Relaxed point defects in Zr4CoCu (P4/mcc)

Each is one defect in a periodic cell, named by the atoms that it adds and removes. Nearby atoms may have rearranged, and its site needn't be the most stable one. Unless it was free, the lattice is the bulk crystal's, which may come from another functional.

One Cu vacancy (Co16Cu15Zr64), relaxed in r2SCAN:
95
Lattice="0 12.9446 0 6.4723 -6.4723 10.7195 25.8892 0 21.439" pbc="T T T"
Zr 2.13 1.058 2.68
Zr 2.132 7.441 2.679
Cu 3.236 9.708 4.01
Cu 3.236 3.236 4.122
Zr 4.366 1.01 5.364
Zr 5.462 4.366 5.364
Zr 4.361 7.476 5.355
Zr 5.45 10.836 5.352
Co 6.469 -0.004 6.699
Co 6.476 6.469 6.699
Zr 7.483 -2.106 8.035
Zr 8.583 1.004 8.045
Zr 5.468 2.106 8.048
Zr 7.495 4.364 8.047
Zr 8.578 7.482 8.036
Zr 5.468 8.583 8.044
Cu 9.708 9.708 9.278
Co 6.466 0.001 9.386
Cu 9.708 3.236 9.389
Co 6.471 6.466 9.386
Zr 7.531 -4.342 10.719
Zr 8.603 -1.058 10.719
Zr 10.813 0.968 10.72
Zr 7.502 2.085 10.729
Zr 11.915 4.388 10.729
Zr 8.604 5.504 10.72
Zr 10.814 7.531 10.719
Zr 11.886 10.814 10.719
Co 12.95 0.005 12.058
Cu 9.708 3.236 12.059
Co 12.949 6.467 12.058
Zr 13.913 -2.132 13.399
Zr 10.814 -1.058 13.4
Zr 15.05 0.996 13.396
Zr 11.915 2.084 13.39
Zr 13.941 4.367 13.396
Zr 10.813 5.504 13.399
Zr 15.029 7.502 13.39
Zr 11.886 8.603 13.4
Co 12.951 0.001 14.735
Cu 16.181 3.236 14.724
Co 12.946 6.466 14.735
Cu 16.181 9.708 14.729
Zr 13.948 -4.361 16.074
Zr 15.053 -1.022 16.072
Zr 17.31 1.004 16.071
Zr 13.949 2.106 16.071
Zr 18.412 4.366 16.071
Zr 15.051 5.468 16.071
Zr 17.309 7.495 16.072
Zr 18.413 10.834 16.074
Cu 16.181 -3.236 17.419
Co 19.42 0.004 17.418
Cu 16.181 3.236 17.378
Co 19.413 6.476 17.418
Zr 20.422 -2.106 18.767
Zr 17.306 -1.004 18.764
Zr 21.525 1.022 18.767
Zr 18.407 2.106 18.755
Zr 20.421 4.362 18.764
Zr 17.311 5.462 18.755
Zr 21.523 7.477 18.767
Zr 18.395 8.58 18.767
Co 19.424 -0.001 20.105
Cu 22.653 3.236 20.109
Co 19.418 6.479 20.105
Cu 22.653 9.708 20.115
Zr 20.413 -4.367 21.442
Zr 21.523 -0.996 21.442
Zr 23.805 1.03 21.448
Zr 20.385 2.132 21.44
Zr 24.921 4.34 21.44
Zr 21.502 5.443 21.448
Zr 23.784 7.468 21.442
Zr 24.893 10.839 21.442
Cu 22.653 -3.236 22.779
Co 25.884 -0.005 22.778
Cu 22.653 3.236 22.779
Co 25.884 6.477 22.778
Zr 26.919 -2.084 24.11
Zr 23.784 -0.996 24.116
Zr 24.921 2.132 24.118
Zr 26.948 4.342 24.119
Zr 23.805 5.443 24.11
Zr 24.893 8.578 24.115
Co 25.883 -0.001 25.455
Co 25.888 6.479 25.455
Zr 26.911 -4.364 26.791
Zr 28 -1.004 26.794
Zr 26.899 2.106 26.803
Zr 27.995 5.462 26.803
Cu 29.125 -3.236 28.139
Cu 29.125 3.236 28.18
Zr 30.254 -1.022 29.486
Zr 30.255 5.468 29.487

One Zr vacancy (Co16Cu16Zr63), relaxed in r2SCAN:
95
Lattice="0 12.9446 0 6.4723 -6.4723 10.7195 25.8892 0 21.439" pbc="T T T"
Zr 2.165 1.22 2.735
Zr 2.174 7.277 2.664
Cu 3.226 9.663 4.014
Zr 4.265 7.27 5.335
Zr 5.338 10.885 5.342
Zr 4.377 1.134 5.358
Zr 5.558 4.306 5.38
Co 6.517 -0.011 6.702
Co 6.479 6.464 6.696
Zr 8.562 7.569 8.031
Zr 5.331 8.501 8
Zr 7.354 -2.179 8.05
Zr 8.604 0.873 8.077
Zr 5.569 2.12 8.052
Zr 7.614 4.4 8.075
Co 6.5 -0.036 9.376
Cu 9.709 3.211 9.427
Co 6.474 6.517 9.398
Cu 9.696 9.734 9.383
Zr 7.401 -4.338 10.721
Zr 11.822 4.419 10.741
Zr 10.871 7.607 10.741
Zr 8.441 -1.172 10.82
Zr 10.769 0.83 10.761
Zr 7.564 2.046 10.769
Zr 8.623 5.588 10.767
Zr 12.03 10.773 10.757
Cu 9.679 -3.212 12.06
Co 12.952 -0.03 12.07
Cu 9.715 3.206 12.082
Co 12.995 6.459 12.067
Zr 14.059 -2.098 13.415
Zr 10.881 -1.198 13.448
Zr 15.031 1.088 13.403
Zr 11.826 2 13.415
Zr 13.83 4.306 13.403
Zr 10.781 5.575 13.407
Zr 15.094 7.369 13.413
Zr 12.044 8.575 13.422
Cu 16.187 3.24 14.735
Co 12.996 6.46 14.742
Cu 16.23 9.689 14.731
Co 12.973 -0.019 14.753
Zr 14.056 -4.405 16.1
Zr 15.109 -0.943 16.09
Zr 17.363 1.098 16.062
Zr 13.824 2.114 16.072
Zr 18.542 4.315 16.057
Zr 15.005 5.347 16.084
Zr 17.298 7.386 16.069
Zr 18.355 10.852 16.078
Cu 16.203 -3.257 17.444
Co 19.478 -0.088 17.387
Cu 16.182 3.225 17.407
Co 19.391 6.481 17.42
Zr 20.334 -2.187 18.714
Zr 21.552 0.828 18.707
Zr 18.506 2.108 18.746
Zr 20.543 4.394 18.738
Zr 17.294 -0.92 18.769
Zr 17.382 5.327 18.751
Zr 21.507 7.559 18.791
Zr 18.297 8.503 18.796
Co 19.463 -0.034 20.086
Cu 22.644 3.199 20.066
Co 19.392 6.442 20.119
Cu 22.659 9.699 20.137
Zr 21.488 -1.126 21.436
Zr 20.535 2.043 21.43
Zr 24.753 4.391 21.407
Zr 21.565 5.526 21.437
Zr 20.308 -4.359 21.455
Zr 23.768 0.918 21.455
Zr 23.829 7.576 21.456
Zr 25.01 10.806 21.473
Cu 22.66 -3.23 22.794
Co 25.888 0.127 22.813
Cu 22.687 3.213 22.796
Co 25.881 6.428 22.79
Cu 26.805 4.297 24.023
Zr 27.025 -2.04 24.133
Zr 23.86 -1.088 24.123
Zr 24.926 2.21 24.127
Zr 23.801 5.548 24.116
Zr 25.003 8.647 24.123
Co 25.913 6.38 25.406
Co 25.871 0.106 25.454
Zr 27.95 5.171 26.576
Zr 26.972 -4.499 26.737
Zr 28.059 -0.887 26.785
Zr 26.845 2.093 26.853
Cu 29.095 -3.283 28.09
Cu 29.137 3.247 28.209
Zr 30.216 -0.922 29.451
Zr 30.351 5.326 29.508

One Co vacancy (Co15Cu16Zr64, net moment 1.4 μB), relaxed in r2SCAN:
95
Lattice="0 12.9446 0 6.4723 -6.4723 10.7195 25.8892 0 21.439" pbc="T T T"
Zr 2.135 1.016 2.668
Zr 2.097 7.481 2.671
Cu 3.25 3.236 4.014
Cu 3.236 9.695 4.014
Zr 4.36 1.008 5.352
Zr 5.464 4.36 5.37
Zr 4.36 7.481 5.37
Zr 5.454 10.845 5.35
Co 6.472 0 6.699
Co 6.472 6.472 6.681
Zr 7.48 -2.112 8.046
Zr 8.572 1.018 8.048
Zr 5.465 2.112 8.046
Zr 7.501 4.365 8.071
Zr 8.579 7.501 8.071
Zr 5.444 8.579 8.071
Co 6.472 0 9.382
Cu 9.722 3.236 9.385
Co 6.472 6.472 9.355
Cu 9.708 9.722 9.385
Zr 7.488 -4.337 10.73
Zr 8.569 -1.009 10.727
Zr 10.834 1.007 10.714
Zr 7.472 2.149 10.73
Zr 11.936 4.375 10.727
Zr 8.607 5.457 10.73
Zr 10.796 7.472 10.73
Zr 11.938 10.834 10.714
Cu 9.723 -3.222 12.059
Co 12.945 0 12.059
Cu 9.722 3.222 12.059
Co 12.945 6.472 12.059
Zr 13.952 -2.11 13.405
Zr 10.834 -1.008 13.405
Zr 15.055 1.008 13.405
Zr 11.937 2.11 13.405
Zr 13.953 4.375 13.391
Zr 10.795 5.473 13.388
Zr 15.094 7.472 13.388
Zr 11.936 8.569 13.391
Co 12.945 0 14.735
Cu 16.167 3.236 14.733
Co 12.945 6.472 14.736
Cu 16.181 9.722 14.733
Zr 18.389 4.365 16.047
Zr 17.31 7.5 16.047
Zr 13.963 -4.373 16.07
Zr 15.057 -1.008 16.09
Zr 17.317 1.018 16.07
Zr 13.953 2.112 16.09
Zr 15.057 5.464 16.072
Zr 18.409 10.833 16.072
Cu 16.181 -3.236 17.419
Co 19.417 0 17.419
Cu 16.18 3.237 17.419
Co 19.417 6.472 17.438
Zr 20.426 4.36 18.748
Zr 17.305 5.463 18.748
Zr 21.529 7.482 18.748
Zr 18.408 8.584 18.748
Zr 20.435 -2.1 18.768
Zr 17.305 -1.007 18.766
Zr 21.529 1.007 18.766
Zr 18.399 2.1 18.768
Co 19.417 0 20.102
Cu 22.639 3.236 20.105
Co 19.417 6.472 20.103
Cu 22.653 9.695 20.105
Zr 20.424 -4.362 21.433
Zr 21.566 -1 21.45
Zr 23.754 1.015 21.45
Zr 20.426 2.097 21.447
Zr 24.889 4.323 21.45
Zr 21.528 5.465 21.433
Zr 23.792 7.481 21.447
Zr 24.874 10.81 21.45
Cu 22.639 -3.25 22.779
Cu 22.639 3.25 22.779
Co 25.889 6.472 22.779
Zr 26.905 -2.135 24.107
Zr 23.754 -1.016 24.107
Zr 24.873 2.135 24.107
Zr 26.889 4.323 24.108
Zr 23.792 5.464 24.11
Zr 24.89 8.622 24.108
Co 25.889 0 25.484
Co 25.889 6.472 25.456
Zr 26.897 -4.36 26.791
Zr 27.996 -1.028 26.767
Zr 26.917 2.107 26.767
Zr 27.989 5.454 26.789
Cu 29.125 -3.237 28.138
Cu 29.126 3.236 28.138
Zr 30.262 -1.018 29.487
Zr 30.255 5.444 29.51
